Relaxed surfaces of Mn5Ge3B (P63/mcm)

Miller indices refer to the conventional cell with roughly a = 7.2 Å, c = 5.0 Å. A slab's termination, or an adsorbate's site, needn't be the most stable one. Unless it was free, the lattice is the bulk crystal's, which may come from another functional.

A (11-20) slab (6 B, 18 Ge and 30 Mn atoms, net moment 78.6 μB), relaxed in RPBE:
54
Lattice="5.0271 0 0 0 12.5319 0 0 0 24.9279" pbc="T T F"
Ge 3.77 2.548 7.289
Ge 3.77 9.983 7.289
Mn 3.77 0 7.395
Mn 1.257 1.768 7.927
Mn 1.257 10.764 7.927
Ge 3.77 6.266 8.084
B 0.325 0 8.746
B 2.188 0 8.746
Mn 2.533 4.126 8.836
Mn 5.008 4.126 8.836
Mn 2.533 8.406 8.836
Mn 5.008 8.406 8.836
Ge 1.257 6.266 9.287
Mn 3.77 1.4 9.689
Mn 3.77 11.132 9.689
Ge 1.257 2.516 10.31
Ge 1.257 10.016 10.31
Mn 1.257 0 10.638
Mn 3.77 6.266 10.801
Ge 3.77 3.749 11.016
Ge 3.77 8.783 11.016
Mn 1.257 4.822 11.557
Mn 1.257 7.709 11.557
Ge 3.77 0 11.745
Mn 0 2.098 12.464
Mn 2.514 2.098 12.464
B 0 6.266 12.464
B 2.514 6.266 12.464
Mn 0 10.433 12.464
Mn 2.514 10.433 12.464
Ge 1.257 0 13.183
Mn 3.77 4.822 13.371
Mn 3.77 7.709 13.371
Ge 1.257 3.749 13.912
Ge 1.257 8.783 13.912
Mn 1.257 6.266 14.127
Mn 3.77 0 14.29
Ge 3.77 2.516 14.618
Ge 3.77 10.016 14.618
Mn 1.257 1.4 15.239
Mn 1.257 11.132 15.239
Ge 3.77 6.266 15.641
Mn 0.019 4.126 16.092
Mn 2.494 4.126 16.092
Mn 0.019 8.406 16.092
Mn 2.494 8.406 16.092
B 2.839 0 16.182
B 4.702 0 16.182
Ge 1.257 6.266 16.844
Mn 3.77 1.768 17.001
Mn 3.77 10.764 17.001
Mn 1.257 0 17.533
Ge 1.257 2.548 17.639
Ge 1.257 9.983 17.639

A (11-20) slab with C added as an adsorbate (12 B, 1 C, 36 Ge and 60 Mn atoms, net moment 155.8 μB), relaxed in RPBE with the first 60 atoms held:
109
Lattice="10.0542 0 0 0 12.5319 0 0 0 24.9279" pbc="T T F"
Ge 3.77 2.548 6.039
Ge 8.797 2.548 6.039
Ge 3.77 9.983 6.039
Ge 8.797 9.983 6.039
Mn 3.77 0 6.145
Mn 8.797 0 6.145
Mn 1.257 1.768 6.677
Mn 6.284 1.768 6.677
Mn 1.257 10.764 6.677
Mn 6.284 10.764 6.677
Ge 3.77 6.266 6.834
Ge 8.797 6.266 6.834
B 0.325 0 7.496
B 2.188 0 7.496
B 5.352 0 7.496
B 7.215 0 7.496
Mn 2.533 4.126 7.586
Mn 5.008 4.126 7.586
Mn 7.56 4.126 7.586
Mn 10.035 4.126 7.586
Mn 2.533 8.406 7.586
Mn 5.008 8.406 7.586
Mn 7.56 8.406 7.586
Mn 10.035 8.406 7.586
Ge 1.257 6.266 8.037
Ge 6.284 6.266 8.037
Mn 3.77 1.4 8.439
Mn 8.797 1.4 8.439
Mn 3.77 11.132 8.439
Mn 8.797 11.132 8.439
Ge 1.257 2.516 9.06
Ge 6.284 2.516 9.06
Ge 1.257 10.016 9.06
Ge 6.284 10.016 9.06
Mn 1.257 0 9.388
Mn 6.284 0 9.388
Mn 3.77 6.266 9.551
Mn 8.797 6.266 9.551
Ge 3.77 3.749 9.766
Ge 8.797 3.749 9.766
Ge 3.77 8.783 9.766
Ge 8.797 8.783 9.766
Mn 1.257 4.822 10.307
Mn 6.284 4.822 10.307
Mn 1.257 7.709 10.307
Mn 6.284 7.709 10.307
Ge 3.77 0 10.495
Ge 8.797 0 10.495
Mn 0 2.098 11.214
Mn 2.514 2.098 11.214
Mn 5.027 2.098 11.214
Mn 7.541 2.098 11.214
B 0 6.266 11.214
B 2.514 6.266 11.214
B 5.027 6.266 11.214
B 7.541 6.266 11.214
Mn 0 10.433 11.214
Mn 2.514 10.433 11.214
Mn 5.027 10.433 11.214
Mn 7.541 10.433 11.214
Ge 1.274 0 11.925
Ge 6.267 0 11.925
Mn 3.77 4.826 12.132
Mn 8.797 4.82 12.115
Mn 3.77 7.706 12.132
Mn 8.797 7.712 12.115
Ge 1.27 3.755 12.654
Ge 6.271 3.755 12.654
Ge 1.27 8.777 12.654
Ge 6.271 8.777 12.654
Mn 8.798 0 12.912
Mn 1.234 6.266 12.889
Mn 6.307 6.266 12.889
Mn 3.771 0 13.224
Ge 3.77 2.511 13.386
Ge 8.797 2.496 13.383
Ge 3.77 10.021 13.386
Ge 8.797 10.036 13.383
Mn 1.176 1.432 13.962
Mn 6.364 1.432 13.961
Mn 1.176 11.1 13.962
Mn 6.364 11.1 13.961
Ge 3.77 6.266 14.404
Ge 8.797 6.266 14.404
B 7.932 0.001 14.776
B 9.664 0.001 14.777
Mn 0.019 4.13 14.801
Mn 7.521 4.131 14.8
Mn 0.019 8.401 14.801
Mn 7.521 8.401 14.8
Mn 2.49 4.118 14.86
Mn 5.05 4.118 14.86
Mn 2.49 8.414 14.86
Mn 5.05 8.414 14.86
B 2.45 0 14.958
B 5.091 0 14.959
Ge 1.261 6.266 15.598
Ge 6.28 6.266 15.598
Mn 3.77 1.488 15.701
Mn 3.77 11.044 15.701
Mn 8.797 1.963 15.897
Mn 8.797 10.569 15.897
C 8.797 0 16.199
Mn 0.885 0 16.326
Mn 6.656 0 16.325
Ge 1.282 2.536 16.386
Ge 6.259 2.536 16.386
Ge 1.282 9.996 16.386
Ge 6.259 9.996 16.386

A (11-20) slab with O added as an adsorbate (12 B, 36 Ge, 60 Mn and 1 O atoms, net moment 155.7 μB), relaxed in RPBE with the first 60 atoms held:
109
Lattice="10.0542 0 0 0 12.5319 0 0 0 24.9279" pbc="T T F"
Ge 3.77 2.548 6.039
Ge 8.797 2.548 6.039
Ge 3.77 9.983 6.039
Ge 8.797 9.983 6.039
Mn 3.77 0 6.145
Mn 8.797 0 6.145
Mn 1.257 1.768 6.677
Mn 6.284 1.768 6.677
Mn 1.257 10.764 6.677
Mn 6.284 10.764 6.677
Ge 3.77 6.266 6.834
Ge 8.797 6.266 6.834
B 0.325 0 7.496
B 2.188 0 7.496
B 5.352 0 7.496
B 7.215 0 7.496
Mn 2.533 4.126 7.586
Mn 5.008 4.126 7.586
Mn 7.56 4.126 7.586
Mn 10.035 4.126 7.586
Mn 2.533 8.406 7.586
Mn 5.008 8.406 7.586
Mn 7.56 8.406 7.586
Mn 10.035 8.406 7.586
Ge 1.257 6.266 8.037
Ge 6.284 6.266 8.037
Mn 3.77 1.4 8.439
Mn 8.797 1.4 8.439
Mn 3.77 11.132 8.439
Mn 8.797 11.132 8.439
Ge 1.257 2.516 9.06
Ge 6.284 2.516 9.06
Ge 1.257 10.016 9.06
Ge 6.284 10.016 9.06
Mn 1.257 0 9.388
Mn 6.284 0 9.388
Mn 3.77 6.266 9.551
Mn 8.797 6.266 9.551
Ge 3.77 3.749 9.766
Ge 8.797 3.749 9.766
Ge 3.77 8.783 9.766
Ge 8.797 8.783 9.766
Mn 1.257 4.822 10.307
Mn 6.284 4.822 10.307
Mn 1.257 7.709 10.307
Mn 6.284 7.709 10.307
Ge 3.77 0 10.495
Ge 8.797 0 10.495
Mn 0 2.098 11.214
Mn 2.514 2.098 11.214
Mn 5.027 2.098 11.214
Mn 7.541 2.098 11.214
B 0 6.266 11.214
B 2.514 6.266 11.214
B 5.027 6.266 11.214
B 7.541 6.266 11.214
Mn 0 10.433 11.214
Mn 2.514 10.433 11.214
Mn 5.027 10.433 11.214
Mn 7.541 10.433 11.214
Ge 1.256 0.002 11.941
Ge 6.285 0.002 11.941
Mn 3.77 4.822 12.118
Mn 8.797 4.822 12.123
Mn 3.77 7.721 12.102
Mn 8.797 7.702 12.127
Ge 1.271 3.744 12.678
Ge 6.27 3.744 12.678
Ge 1.257 8.779 12.659
Ge 6.284 8.779 12.659
Mn 1.261 6.257 12.88
Mn 6.28 6.257 12.88
Mn 3.77 12.524 13.047
Mn 8.797 12.529 13.035
Ge 3.77 2.508 13.35
Ge 8.797 2.527 13.353
Ge 3.77 10.013 13.371
Ge 8.797 10.011 13.365
Mn 1.293 1.401 14.02
Mn 6.247 1.401 14.02
Mn 1.265 11.127 13.995
Mn 6.276 11.127 13.995
Ge 3.77 6.284 14.308
Ge 8.797 6.254 14.402
Mn 0.035 4.126 14.849
Mn 7.505 4.126 14.849
Mn 0.018 8.393 14.83
Mn 2.494 8.397 14.841
Mn 5.047 8.397 14.841
Mn 7.523 8.393 14.83
Mn 2.529 4.137 14.906
Mn 5.012 4.137 14.906
B 7.86 12.48 14.927
B 9.735 12.48 14.927
B 2.852 0.009 14.961
B 4.688 0.009 14.961
Mn 8.797 1.694 15.644
Ge 1.264 6.259 15.588
Ge 6.277 6.259 15.588
Mn 3.77 1.779 15.804
Mn 8.797 10.724 15.76
Mn 3.77 10.753 15.762
O 3.77 3.697 16.24
Mn 1.253 12.515 16.302
Mn 6.287 12.515 16.302
Ge 1.033 2.496 16.439
Ge 6.508 2.496 16.439
Ge 1.253 9.963 16.39
Ge 6.287 9.963 16.39

A (11-20) slab (12 B, 36 Ge and 60 Mn atoms, net moment 157.3 μB), relaxed in RPBE with the first 60 atoms held:
108
Lattice="10.0542 0 0 0 12.5319 0 0 0 24.9279" pbc="T T F"
Ge 3.77 2.548 6.039
Ge 8.797 2.548 6.039
Ge 3.77 9.983 6.039
Ge 8.797 9.983 6.039
Mn 3.77 0 6.145
Mn 8.797 0 6.145
Mn 1.257 1.768 6.677
Mn 6.284 1.768 6.677
Mn 1.257 10.764 6.677
Mn 6.284 10.764 6.677
Ge 3.77 6.266 6.834
Ge 8.797 6.266 6.834
B 0.325 0 7.496
B 2.188 0 7.496
B 5.352 0 7.496
B 7.215 0 7.496
Mn 2.533 4.126 7.586
Mn 5.008 4.126 7.586
Mn 7.56 4.126 7.586
Mn 10.035 4.126 7.586
Mn 2.533 8.406 7.586
Mn 5.008 8.406 7.586
Mn 7.56 8.406 7.586
Mn 10.035 8.406 7.586
Ge 1.257 6.266 8.037
Ge 6.284 6.266 8.037
Mn 3.77 1.4 8.439
Mn 8.797 1.4 8.439
Mn 3.77 11.132 8.439
Mn 8.797 11.132 8.439
Ge 1.257 2.516 9.06
Ge 6.284 2.516 9.06
Ge 1.257 10.016 9.06
Ge 6.284 10.016 9.06
Mn 1.257 0 9.388
Mn 6.284 0 9.388
Mn 3.77 6.266 9.551
Mn 8.797 6.266 9.551
Ge 3.77 3.749 9.766
Ge 8.797 3.749 9.766
Ge 3.77 8.783 9.766
Ge 8.797 8.783 9.766
Mn 1.257 4.822 10.307
Mn 6.284 4.822 10.307
Mn 1.257 7.709 10.307
Mn 6.284 7.709 10.307
Ge 3.77 0 10.495
Ge 8.797 0 10.495
Mn 0 2.098 11.214
Mn 2.514 2.098 11.214
Mn 5.027 2.098 11.214
Mn 7.541 2.098 11.214
B 0 6.266 11.214
B 2.514 6.266 11.214
B 5.027 6.266 11.214
B 7.541 6.266 11.214
Mn 0 10.433 11.214
Mn 2.514 10.433 11.214
Mn 5.027 10.433 11.214
Mn 7.541 10.433 11.214
Ge 1.257 0 11.933
Ge 6.284 0 11.933
Mn 3.77 4.822 12.121
Mn 8.797 4.824 12.123
Mn 3.77 7.707 12.122
Mn 8.797 7.708 12.121
Ge 1.253 3.749 12.662
Ge 6.288 3.749 12.662
Ge 1.258 8.782 12.661
Ge 6.282 8.782 12.661
Mn 1.258 6.265 12.878
Mn 6.283 6.265 12.878
Mn 8.797 0.004 13.041
Mn 3.77 12.527 13.039
Ge 3.77 2.512 13.369
Ge 8.797 2.518 13.366
Ge 3.77 10.013 13.368
Ge 8.797 10.019 13.365
Mn 1.26 1.396 13.991
Mn 6.28 1.396 13.991
Mn 1.249 11.133 13.991
Mn 6.292 11.133 13.991
Ge 3.77 6.265 14.39
Ge 8.797 6.266 14.395
Mn 0.017 4.126 14.843
Mn 2.493 4.127 14.837
Mn 5.047 4.127 14.837
Mn 7.524 4.126 14.843
Mn 0.017 8.406 14.833
Mn 2.494 8.402 14.844
Mn 5.047 8.402 14.844
Mn 7.523 8.406 14.833
B 7.866 0.002 14.932
B 9.728 0.002 14.932
B 2.84 12.527 14.93
B 4.701 12.527 14.93
Ge 1.252 6.265 15.595
Ge 6.289 6.265 15.595
Mn 8.797 1.771 15.747
Mn 8.797 10.764 15.747
Mn 3.77 1.763 15.752
Mn 3.77 10.762 15.752
Mn 1.257 12.53 16.286
Mn 6.284 12.53 16.286
Ge 1.249 2.55 16.387
Ge 6.292 2.55 16.387
Ge 1.255 9.98 16.386
Ge 6.286 9.98 16.386
